Relaxed structures from a DFT study of a free-standing (001) film of 2 cation layers cut from brookite (Pbca) TiO2; indexed on a 9.2 × 5.4 × 5.1 Å cell, bare

They can include metastable forms, forms that only their symmetry keeps from distorting, and reference structures, such as a clean host or a free molecule. Many lattices were held, and may come from another functional. Learned potentials proposed many of the starting structures, and made any amorphous part.

A film (16 O and 8 Ti atoms), relaxed in r2SCAN+rVV10:
24
Lattice="5.4414 0 0 0 9.1668 0 0 0 19.3" pbc="T T F"
O 3.897 1.995 7.026
O 1.177 2.587 7.022
Ti 0.037 1.429 7.77
Ti 2.756 3.152 7.771
O 3.65 4.778 7.786
O 0.93 8.97 7.787
O 0.888 4.693 8.795
O 3.609 9.051 8.795
Ti 4.607 5.557 9.119
Ti 1.885 8.189 9.12
O 5.213 2.006 9.516
O 2.492 2.573 9.516
O 2.945 6.59 9.784
O 0.224 7.156 9.785
Ti 3.552 0.974 10.18
Ti 0.831 3.605 10.181
O 1.829 0.112 10.505
O 4.55 4.469 10.506
O 4.507 0.193 11.514
O 1.787 4.385 11.514
Ti 2.681 6.011 11.53
Ti 5.4 7.734 11.531
O 4.26 6.576 12.278
O 1.54 7.168 12.274

A film (16 O and 8 Ti atoms), relaxed in r2SCAN+rVV10:
24
Lattice="5.4414 0 0 0 9.1668 0 0 0 19.2" pbc="T T F"
O 5.086 1.921 6.986
O 2.365 2.65 6.98
O 1.247 6.282 7.364
O 3.97 7.482 7.374
Ti 1.177 1.747 7.972
Ti 3.897 2.84 7.963
O 4.206 4.626 7.989
O 1.486 9.128 8.029
Ti 5.043 6.203 8.083
Ti 2.322 7.548 8.091
O 2.77 2.083 9.369
O 0.05 2.525 9.368
O 5.394 6.639 9.832
O 2.674 7.08 9.83
Ti 3.121 1.615 11.109
Ti 0.4 2.961 11.117
O 3.957 0.036 11.172
O 1.238 4.539 11.211
Ti 1.547 6.324 11.237
Ti 4.268 7.417 11.228
O 1.473 1.682 11.826
O 4.196 2.882 11.835
O 3.079 6.514 12.22
O 0.358 7.243 12.214

A film (16 O and 8 Ti atoms), relaxed in r2SCAN+rVV10:
24
Lattice="5.4414 0 0 0 9.1668 0 0 0 19.7" pbc="T T F"
O 4.273 1.153 7.007
O 4.274 7.091 7.445
O 3.746 4.119 7.808
Ti 4.686 8.79 7.933
Ti 3.571 2.334 8.242
O 0.716 5.084 8.552
Ti 4.412 5.616 8.559
O 0.923 8.627 8.606
O 1.84 2.441 8.756
O 3.578 0.181 9.281
O 4.713 2.314 9.736
Ti 0.768 3.625 9.673
O 3.452 6.897 9.964
Ti 1.957 8.21 10.026
O 4.59 4.766 10.42
O 0.883 7.026 10.943
O 2.009 0.503 11.147
Ti 3.754 1.033 11.141
O 1.803 4.043 11.093
Ti 4.594 6.917 11.458
Ti 3.481 4.206 11.767
O 4.418 8.702 11.893
O 3.893 2.507 12.256
O 3.893 5.735 12.693
